Relaxed surfaces of TaTh2 (I4/mcm)

Miller indices refer to the conventional cell with roughly a = 7.8 Å, c = 5.5 Å. A slab's termination, or an adsorbate's site, needn't be the most stable one. Unless it was free, the lattice is the bulk crystal's, which may come from another functional.

A (213) slab (20 Ta and 40 Th atoms), relaxed in r2SCAN:
60
Lattice="6.1022 0 0 1.4714 16.1596 0 0 0 32.8106" pbc="T T F"
Th 2.236 2.813 8.055
Th 5.226 15.546 8.215
Ta 0.739 0.192 8.451
Ta 0.813 5.209 9.237
Th 3.86 6.075 9.186
Th 2.223 13.539 9.461
Th 5.347 2.599 9.605
Th 3.902 10.058 9.81
Ta 6.967 10.805 10.148
Ta 6.874 15.896 10.756
Th 6.798 7.831 10.87
Th 2.321 0.624 11.082
Th 5.389 13.238 11.301
Ta 5.449 5.05 11.546
Th 2.396 4.11 11.59
Ta 5.479 10.294 12.372
Th 2.425 11.154 12.717
Th 3.856 7.549 12.815
Th 5.407 2.098 13.056
Th 2.344 14.663 13.329
Ta 5.387 15.464 13.514
Ta 3.891 4.648 14.263
Th 0.828 5.509 14.351
Th 2.414 1.833 14.699
Th 5.427 12.601 14.746
Th 0.832 9.009 14.962
Ta 3.881 9.844 15.166
Ta 3.915 15.076 16.045
Th 6.957 15.939 16.16
Th 3.883 6.982 16.306
Th 2.436 12.316 16.504
Th 5.464 3.358 16.65
Ta 2.404 4.221 16.766
Ta 2.437 9.454 17.644
Th 5.487 10.289 17.849
Th 2.434 1.305 18.111
Th 0.892 6.696 18.065
Th 5.49 13.789 18.46
Ta 2.428 14.649 18.547
Ta 0.932 3.833 19.297
Th 3.975 4.634 19.482
Th 5.543 1.039 19.755
Th 2.463 11.749 19.995
Th 3.894 8.143 20.094
Ta 0.84 9.004 20.439
Th 3.923 15.188 21.221
Ta 6.971 14.248 21.265
Th 0.93 6.059 21.51
Th 2.526 2.514 21.729
Th 5.623 11.466 21.94
Ta 5.547 3.401 22.054
Ta 5.454 8.493 22.663
Th 2.416 9.239 23.001
Th 5.602 0.539 23.206
Th 4.095 5.758 23.35
Th 2.458 13.223 23.624
Ta 5.506 14.088 23.574
Ta 4.108 2.946 24.36
Th 1.092 3.751 24.596
Th 2.611 0.325 24.755
